Orthorhombic Al2Se2Te from first principles

Al2Se2Te was built from Sc2Se2Te (Immm; itself a constructed crystal) by replacing Sc by Al.

Method
The geometry is from r2SCAN (our DFT code, 500 eV cutoff) under symmetry constraints. Values from the hybrid HSE06 (our DFT code) and PBEsol (our DFT code) follow a separate relaxation.

Computing times, on virtual CPUs of a shared AMD EPYC server
Method | k-points | One run
r2SCAN (our DFT code) | 9×9×9 | 55 s on 1 CPU
r2SCAN (VASP) | 9×9×9 | not given
PBEsol (our DFT code) | 9×9×9 | 37 s on 1 CPU
HSE06 (our DFT code) | 9×9×9 | 35 s on 8 CPUs
HISS (our DFT code) | 9×9×9 | 40 s on 8 CPUs
One run is the wall time to compute the 5-atom cell from scratch, at fixed geometry with those k-points, plus any analysis of its bands, orbitals and charges, which differs between methods.

A machine-learned potential finds that this structure, once disturbed, distorts and gains at least 98 meV per atom. Spin-orbit coupling is left out of the properties listed below, though the crystal holds Te. The density of states is a broadened average over interpolated bands, and can be 20% or more from the value at the Fermi level itself.

Structure
data_Al2Se2Te
_symmetry_space_group_name_H-M 'Immm'
_symmetry_Int_Tables_number 71
_cell_length_a 3.766
_cell_length_b 5.217
_cell_length_c 12.222
_cell_angle_alpha 90
_cell_angle_beta 90
_cell_angle_gamma 90
loop_
_atom_site_label
_atom_site_fract_x
_atom_site_fract_y
_atom_site_fract_z
Al1 0 0 0.1683
Se1 0 0.5 0.1948
Te1 0.5 0 0

Stability
At 0 K, PBEsol finds no imaginary vibration at the zone centre, though local-orbital LDA in the program CP2K finds a vibration that is very soft or unstable.

Properties
Property | r2SCAN | HSE06 | PBEsol
Band gap (eV) | 0.23 | 0.41 | 0.00
Formation energy (eV/atom) | −0.655 | −0.660 | −0.558
Volume per atom (Å³) | 24.01 | 23.79 | 23.56
Bulk modulus (GPa) | n/a | 55 | 51
Density of states at E_F (states/eV per atom) | n/a | n/a | 0.18
Shear modulus (GPa) | n/a | 36 | 30

VdW-DF3-opt2 in the program Quantum ESPRESSO disagrees on the density of states at E_F, giving 0.37 states/eV per atom. r2SCAN+SOC in our DFT code has no result, as its electronic state failed the program's own checks.